Relaxed crystal structures

Zn2MoO4(TeO3) (P21), relaxed in r2SCAN:
{"group": "P2_1", "cell": {"a": 5.162, "b": 8.434, "c": 7.267, "beta": 99.51}, "sites": [["Zn", "2a", 0.0233, 0, 0.2617], ["Zn", "2a", 0.4476, 0.176, 0.9861], ["Mo", "2a", 0.4227, 0.6701, 0.4832], ["Te", "2a", 0.014, 0.8886, 0.8574], ["O", "2a", 0.1885, 0.3461, 0.954], ["O", "2a", 0.2057, 0.6973, 0.8689], ["O", "2a", 0.2212, 0.5206, 0.5521], ["O", "2a", 0.2455, 0.8485, 0.4473], ["O", "2a", 0.2519, 0.9892, 0.0487], ["O", "2a", 0.2872, 0.1936, 0.3453], ["O", "2a", 0.4965, 0.1098, 0.7337]]}

MgZnMo3O8 (P63mc), relaxed in r2SCAN:
{"group": "P6_3mc", "cell": {"a": 5.757, "c": 9.9}, "sites": [["Zn", "2b", "1/3", "2/3", 0.95], ["Mg", "2b", "1/3", "2/3", 0.5145], ["Mo", "6c", 0.1451, 0.8549, 0.2521], ["O", "2a", 0, 0, 0.3947], ["O", "2b", "1/3", "2/3", 0.1463], ["O", "6c", 0.4874, 0.5126, 0.3686], ["O", "6c", 0.1674, 0.8326, 0.6354]]}

Zn2Mo3O8 (P213), relaxed in r2SCAN:
{"group": "P2_13", "cell": {"a": 8.445}, "sites": [["Zn", "4a", 0.2213, 0.2213, 0.2213], ["Zn", "4a", 1.0143, 1.0143, 1.0143], ["Mo", "12b", 0.5921, 0.3751, 0.3791], ["O", "4a", 0.3528, 0.3528, 0.3528], ["O", "4a", 0.875, 0.875, 0.875], ["O", "12b", 0.3693, 0.6153, 0.6001], ["O", "12b", 0.8954, 0.66, 0.6453]]}

Zn4Al4Mo3O16 (P63mc), relaxed in r2SCAN:
{"group": "P6_3mc", "cell": {"a": 5.728, "c": 19.503}, "sites": [["Zn", "2a", 0, 0, 0.1023], ["Zn", "2b", "1/3", "2/3", 0.1688], ["Al", "2b", "1/3", "2/3", 0.3353], ["Zn", "2a", 0, 0, 0.3737], ["Zn", "2b", "1/3", "2/3", 0.6262], ["Al", "6c", 0.8278, 0.1722, 0.2513], ["Mo", "6c", 0.4794, 0.5206, -0.0082], ["O", "2b", "1/3", "2/3", 0.0654], ["O", "2b", "1/3", "2/3", 0.4312], ["O", "6c", 0.8242, 0.1758, 0.0497], ["O", "6c", 0.1682, 0.8318, 0.9328], ["O", "2a", 0, 0, 0.2016], ["O", "6c", 0.5151, 0.4849, 0.1947], ["O", "2b", "1/3", "2/3", 0.7988], ["O", "6c", 0.1623, 0.8377, 0.3051]]}

Zn2Mo3O8 (P63mc), relaxed in r2SCANh:
{"group": "P6_3mc", "cell": {"a": 5.744, "c": 9.91}, "sites": [["Zn", "2b", "1/3", "2/3", 0.95], ["Zn", "2b", "1/3", "2/3", 0.5168], ["Mo", "6c", 0.1451, 0.8549, 0.2512], ["O", "2a", 0, 0, 0.393], ["O", "2b", "1/3", "2/3", 0.1458], ["O", "6c", 0.4883, 0.5117, 0.3659], ["O", "6c", 0.1664, 0.8336, 0.6347]]}

Zn4Al4Mo3O16 (P63mc), relaxed in r2SCANh:
{"group": "P6_3mc", "cell": {"a": 5.714, "c": 19.267}, "sites": [["Zn", "2a", 0, 0, 0.103], ["Zn", "2b", "1/3", "2/3", 0.1703], ["Zn", "2b", "1/3", "2/3", 0.3356], ["Al", "2a", 0, 0, 0.3724], ["Zn", "2b", "1/3", "2/3", 0.6294], ["Al", "6c", 0.8287, 0.1713, 0.2546], ["Mo", "6c", 0.4807, 0.5193, -0.0084], ["O", "2b", "1/3", "2/3", 0.065], ["O", "2b", "1/3", "2/3", 0.4397], ["O", "6c", 0.8236, 0.1764, 0.0508], ["O", "6c", 0.1597, 0.8403, 0.9328], ["O", "2a", 0, 0, 0.2014], ["O", "6c", 0.514, 0.486, 0.1984], ["O", "2b", "1/3", "2/3", 0.8021], ["O", "6c", 0.146, 0.854, 0.311]]}

Zn2GeMo2O8 (P63cm), relaxed in r2SCAN:
{"group": "P6_3cm", "cell": {"a": 9.99, "c": 9.72}, "sites": [["Zn", "6c", 0.6726, 0, 0.95], ["Zn", "6c", 0.6823, 0, 0.5353], ["Ge", "6c", 0.8362, 0, 0.257], ["Mo", "12d", 0.1872, 0.6647, 0.26], ["O", "2a", 0, 0, 0.361], ["O", "4b", "1/3", "2/3", 0.4044], ["O", "6c", 0.6725, 0, 0.1528], ["O", "6c", 0.5071, 0, 0.3721], ["O", "12d", 0.852, 0.6695, 0.374], ["O", "6c", 0.1598, 0, 0.1611], ["O", "12d", 0.5006, 0.6691, 0.1404]]}

Zn4Ga4Mo3O16 (P63mc), relaxed in r2SCAN:
{"group": "P6_3mc", "cell": {"a": 5.829, "c": 19.662}, "sites": [["Zn", "2a", 0, 0, 0.099], ["Zn", "2b", "1/3", "2/3", 0.1685], ["Ga", "2b", "1/3", "2/3", 0.338], ["Zn", "2a", 0, 0, 0.3769], ["Zn", "2b", "1/3", "2/3", 0.6249], ["Ga", "6c", 0.8288, 0.1712, 0.2507], ["Mo", "6c", 0.4783, 0.5217, -0.0068], ["O", "2b", "1/3", "2/3", 0.0656], ["O", "2b", "1/3", "2/3", 0.4364], ["O", "6c", 0.8235, 0.1765, 0.0494], ["O", "6c", 0.1694, 0.8306, 0.9349], ["O", "2a", 0, 0, 0.1981], ["O", "6c", 0.5138, 0.4862, 0.1911], ["O", "2b", "1/3", "2/3", 0.8012], ["O", "6c", 0.1589, 0.8411, 0.3083]]}

Zn4Ge3Mo3O16 (Pmn21), relaxed in r2SCANh:
{"group": "Pmn2_1", "cell": {"a": 5.746, "b": 9.963, "c": 9.587}, "sites": [["Zn", "2a", 0, 0.5796, 0.952], ["Zn", "2a", 0, 0.9116, 0.4475], ["Zn", "2a", 0, 0.5693, 0.5369], ["Zn", "2a", 0, 0.9015, 0.0471], ["Ge", "2a", 0, 0.0859, 0.762], ["Ge", "4b", 0.2552, 0.668, 0.2637], ["Mo", "2a", 0, 0.3922, 0.2616], ["Mo", "4b", 0.2173, 0.1753, 0.2626], ["O", "2a", 0, 0.2489, 0.4083], ["O", "2a", 0, 0.083, 0.1417], ["O", "4b", 0.2481, 0.3312, 0.1418], ["O", "2a", 0, 0.2509, 0.8682], ["O", "2a", 0, 0.411, 0.6657], ["O", "4b", 0.2592, 0.8283, 0.1666], ["O", "2a", 0, 0.5867, 0.1575], ["O", "2a", 0, 0.9235, 0.6547], ["O", "2a", 0, 0.7281, 0.377], ["O", "4b", 0.2747, 0.0064, 0.3769], ["O", "2a", 0, 0.7611, 0.8795], ["O", "4b", 0.229, 0.5076, 0.3758]]}

Zn4Ge3Mo3O16 (Pmc21), relaxed in r2SCANh:
{"group": "Pmc2_1", "cell": {"a": 5.741, "b": 9.963, "c": 9.606}, "sites": [["Zn", "2a", 0, 0.3381, 0.9432], ["Zn", "2b", 0.5, 0.8267, 0.951], ["Zn", "2a", 0, 0.3469, 0.5437], ["Zn", "2b", 0.5, 0.8168, 0.5358], ["Ge", "2b", 0.5, 0.6636, 0.2575], ["Ge", "4c", 0.2557, 0.4182, 0.2596], ["Mo", "2a", 0, 0.1461, 0.2612], ["Mo", "4c", 0.2182, 0.9291, 0.2614], ["O", "2a", 0, 0.0025, 0.4069], ["O", "2a", 0, 0.8333, 0.1435], ["O", "4c", 0.248, 0.0835, 0.1405], ["O", "2b", 0.5, 0.5004, 0.3636], ["O", "2b", 0.5, 0.3422, 0.1601], ["O", "4c", 0.2589, 0.5792, 0.1625], ["O", "2a", 0, 0.3395, 0.1528], ["O", "2b", 0.5, 0.8271, 0.1547], ["O", "2a", 0, 0.4796, 0.3748], ["O", "4c", 0.2757, 0.7554, 0.3756], ["O", "2b", 0.5, 0.9919, 0.3744], ["O", "4c", 0.2294, 0.2612, 0.3723]]}

Zn4Ge3Mo3O16 (Pmc21), relaxed in r2SCAN:
{"group": "Pmc2_1", "cell": {"a": 5.761, "b": 9.999, "c": 9.622}, "sites": [["Zn", "2a", 0, 0.3379, 0.9432], ["Zn", "2b", 0.5, 0.8266, 0.9512], ["Zn", "2a", 0, 0.3464, 0.5443], ["Zn", "2b", 0.5, 0.817, 0.5367], ["Ge", "2b", 0.5, 0.6637, 0.258], ["Ge", "4c", 0.2557, 0.4183, 0.2599], ["Mo", "2a", 0, 0.1464, 0.2616], ["Mo", "4c", 0.2186, 0.9292, 0.2618], ["O", "2a", 0, 0.0028, 0.4075], ["O", "2a", 0, 0.8333, 0.1435], ["O", "4c", 0.248, 0.0836, 0.1402], ["O", "2b", 0.5, 0.5005, 0.3645], ["O", "2b", 0.5, 0.3423, 0.1601], ["O", "4c", 0.2587, 0.5794, 0.1626], ["O", "2a", 0, 0.3395, 0.1529], ["O", "2b", 0.5, 0.8273, 0.1549], ["O", "2a", 0, 0.4796, 0.3759], ["O", "4c", 0.2756, 0.7557, 0.3765], ["O", "2b", 0.5, 0.9924, 0.3746], ["O", "4c", 0.2295, 0.2611, 0.3729]]}

Zn4Ti3Mo3O16 (Pmc21), relaxed in r2SCANh:
{"group": "Pmc2_1", "cell": {"a": 5.826, "b": 10.08, "c": 9.645}, "sites": [["Zn", "2a", 0, 0.3353, 0.9397], ["Zn", "2b", 0.5, 0.832, 0.946], ["Zn", "2a", 0, 0.3393, 0.5344], ["Zn", "2b", 0.5, 0.8261, 0.5298], ["Ti", "2b", 0.5, 0.6667, 0.2472], ["Ti", "4c", 0.256, 0.4169, 0.254], ["Mo", "2a", 0, 0.1439, 0.2603], ["Mo", "4c", 0.2161, 0.9292, 0.2599], ["O", "2a", 0, 0.0008, 0.4047], ["O", "2a", 0, 0.8345, 0.1429], ["O", "4c", 0.2481, 0.0833, 0.1414], ["O", "2b", 0.5, 0.5001, 0.3568], ["O", "2b", 0.5, 0.337, 0.155], ["O", "4c", 0.2557, 0.5815, 0.1552], ["O", "2a", 0, 0.3334, 0.1468], ["O", "2b", 0.5, 0.8356, 0.1493], ["O", "2a", 0, 0.4813, 0.3763], ["O", "4c", 0.271, 0.7598, 0.375], ["O", "2b", 0.5, 0.989, 0.3723], ["O", "4c", 0.2268, 0.2552, 0.375]]}
